Relaxed surfaces of BaSrSeTe (R3m)

Miller indices refer to the conventional cell with roughly a = 4.6 Å, c = 22.6 Å. A slab's termination, or an adsorbate's site, needn't be the most stable one. Unless it was free, the lattice is the bulk crystal's, which may come from another functional.

A (10-14) slab (5 Ba, 5 Se, 5 Sr and 5 Te atoms), relaxed in r2SCAN+rVV10 with the first 4 atoms held:
20
Lattice="4.6819 0 0 0 9.3958 0 0 0 29.1973" pbc="T T F"
Te 2.341 2.521 14.536
Sr 0 4.874 14.532
Se 2.341 7.055 14.651
Ba 0 9.384 14.665
Te 2.341 7.257 7.805
Sr 0 0.24 8.044
Ba 0 4.703 8.023
Se 2.341 2.401 8.079
Sr 2.341 2.554 11.213
Te 0 0.187 11.266
Se 0 4.727 11.301
Ba 2.341 7.047 11.306
Te 0 4.862 17.877
Sr 2.341 7.207 17.898
Se 0 9.379 17.948
Ba 2.341 2.329 17.964
Sr 0 0.148 21.043
Se 2.341 2.31 21.202
Ba 0 4.658 21.281
Te 2.341 7.209 21.29

A (11-20) slab (7 Ba, 7 Se, 7 Sr and 7 Te atoms), relaxed in r2SCAN+rVV10:
28
Lattice="8.1093 0 0 2.7031 7.6847 0 0 0 29.8457" pbc="T T F"
Te 2.759 2.158 7.738
Ba 10.734 7.632 7.938
Se 8.068 5.772 8.071
Sr 5.473 4.065 8.179
Sr 9.487 4.025 10.14
Ba 4.016 0.049 10.156
Te 6.811 2.066 10.243
Se 4.026 5.814 10.196
Te 2.698 2.151 12.59
Sr 5.423 4.064 12.603
Se 8.093 5.777 12.582
Ba 2.697 7.639 12.615
Te 6.757 2.126 14.923
Sr 9.441 4.068 14.923
Se 4.066 5.758 14.923
Ba 6.757 7.674 14.923
Sr 5.423 4.064 17.243
Ba 2.697 7.639 17.231
Te 2.698 2.151 17.256
Se 8.093 5.777 17.264
Te 6.811 2.066 19.603
Se 4.026 5.814 19.649
Ba 4.016 0.049 19.69
Sr 9.487 4.025 19.706
Sr 5.473 4.065 21.666
Se 8.068 5.772 21.775
Ba 10.734 7.632 21.908
Te 2.759 2.158 22.108

A (10-17) slab (12 Ba, 12 Se, 12 Sr and 12 Te atoms), relaxed in r2SCAN+rVV10 with the first 22 atoms held:
48
Lattice="9.3638 0 0 -2.3409 12.1886 0 0 0 31.1383" pbc="T T F"
Te 2.341 8.687 12.199
Te 7.023 8.687 12.199
Ba 0 6.285 13.013
Ba 4.682 6.285 13.013
Se 2.341 4.04 13.633
Se 7.023 4.04 13.633
Sr 0 1.909 14.112
Sr 4.682 1.909 14.112
Te 0 11.834 14.756
Te 4.682 11.834 14.756
Ba 2.341 9.432 15.569
Ba 7.023 9.432 15.569
Se 0 7.187 16.189
Se 4.682 7.187 16.189
Sr 2.341 5.057 16.669
Sr 7.023 5.057 16.669
Te 0 2.793 17.312
Te 4.682 2.793 17.312
Ba 2.341 0.391 18.126
Ba 7.023 0.391 18.126
Se 2.341 10.334 18.746
Se 7.023 10.334 18.746
Ba 7.02 11.74 8.028
Se -0.109 9.815 8.6
Se 4.794 9.81 8.599
Sr 7.033 7.732 9.149
Sr 2.337 7.948 9.059
Te 0.036 5.439 9.545
Te 4.642 5.494 9.552
Ba 2.388 3.164 10.517
Ba 6.972 3.185 10.51
Se -0.006 0.908 10.918
Se 4.687 0.981 11.156
Sr 0.065 10.972 11.495
Sr 4.617 10.972 11.492
Sr -0.05 8.216 19.33
Sr 4.732 8.218 19.332
Te 7.023 5.914 19.905
Te 2.341 5.944 20.051
Ba -0.047 3.497 20.604
Ba 4.73 3.499 20.601
Se 2.334 1.349 21.232
Se 7.03 1.306 21.233
Sr 2.333 11.412 21.643
Sr 7.029 11.376 21.673
Te -0.015 9.303 22.516
Te 4.695 9.309 22.515
Ba 2.344 7.273 23.134

A (21-34) slab (7 Ba, 7 Se, 7 Sr and 7 Te atoms), relaxed in r2SCAN+rVV10 with the first 12 atoms held:
28
Lattice="8.1463 0 0 2.6908 12.0913 0 0 0 24.7454" pbc="T T F"
Ba 8.132 0.003 10.921
Se 6.791 3.021 10.915
Sr 5.622 6 10.862
Te 4.253 9.024 10.864
Te 2.907 1.166 12.345
Sr 6.967 10.233 12.343
Ba 1.331 4.236 12.402
Se 8.137 7.254 12.396
Sr 5.622 2.375 13.824
Te 4.253 5.399 13.826
Ba 2.677 8.469 13.883
Se 9.482 11.486 13.877
Te 1.592 0.527 7.841
Ba 8.219 3.709 8.06
Se 6.914 6.726 8.128
Sr 5.827 9.675 8.168
Te 2.934 4.782 9.316
Sr 4.168 1.685 9.487
Ba 9.473 7.865 9.489
Se 8.154 10.89 9.571
Sr 7.022 6.632 15.155
Se 8.191 3.669 15.26
Te 5.496 9.583 15.335
Ba 1.422 0.663 15.355
Sr 8.149 10.72 16.516
Ba 2.555 4.847 16.738
Se 9.344 7.822 16.66
Te 4.261 1.746 16.856
